Relaxed structures from a DFT study of the gas-phase abstraction Ni(acac)2 + OH → Ni(CH3C(O)CHC(CH2)O)(acac) + H2O; acac: acetylacetonate

They can include metastable forms and fragments. Learned potentials proposed many of the starting structures.

The products' complex (10 C, 15 H, 1 Ni and 5 O atoms, quartet), relaxed in ωB97X-D3(BJ):
31
pbc="F F F"
Ni -0.575 0.504 0.701
C 3.032 1.128 2.827
H 4.025 1.474 2.51
H 2.673 1.749 3.662
H 3.108 0.094 3.199
C 2.013 1.166 1.711
O 0.834 0.851 2.033
C 2.429 1.553 0.412
H 3.487 1.78 0.276
C 1.583 1.731 -0.711
C 2.194 2.213 -1.916
H 1.576 2.37 -2.803
H 3.266 2.415 -1.961
H -1.114 2.885 0.466
O 0.31 1.514 -0.733
C 0.254 -3.481 -0.549
H 0.47 -3.941 0.428
H 1.222 -3.241 -1.016
H -0.29 -4.197 -1.179
C -0.51 -2.195 -0.325
O 0.074 -1.337 0.397
C -1.79 -2.051 -0.912
H -2.163 -2.882 -1.511
C -2.633 -0.945 -0.744
C -4.007 -0.956 -1.375
H -4.21 -1.88 -1.931
H -4.764 -0.829 -0.586
H -4.094 -0.094 -2.055
O -2.35 0.107 -0.079
O -1.628 2.388 1.122
H -2.423 2.108 0.64

The reactants' complex (10 C, 15 H, 1 Ni and 5 O atoms, quartet), relaxed in ωB97X-D3(BJ):
31
pbc="F F F"
Ni 0.445 -0.184 0.569
C -2.317 2.904 1.1
H -3.234 3.024 1.692
H -1.561 3.628 1.44
H -2.53 3.126 0.043
C -1.744 1.513 1.203
O -0.673 1.338 0.509
C -2.374 0.553 1.988
H -3.274 0.844 2.529
C -1.948 -0.8 2.077
C -2.752 -1.775 2.905
H -2.124 -2.122 3.741
H -2.992 -2.654 2.289
H -3.675 -1.334 3.303
O -0.935 -1.27 1.502
C 3.367 1.634 -2.062
H 4.171 1.754 -1.32
H 3.798 1.327 -3.024
H 2.878 2.614 -2.175
C 2.354 0.645 -1.534
O 1.84 0.922 -0.419
C 2.043 -0.505 -2.303
H 2.552 -0.639 -3.257
C 1.127 -1.477 -1.907
C 0.865 -2.673 -2.788
H -0.208 -2.708 -3.032
H 1.453 -2.649 -3.715
H 1.101 -3.589 -2.224
O 0.444 -1.471 -0.819
O 1.565 -0.26 1.953
H 2.338 0.284 1.737
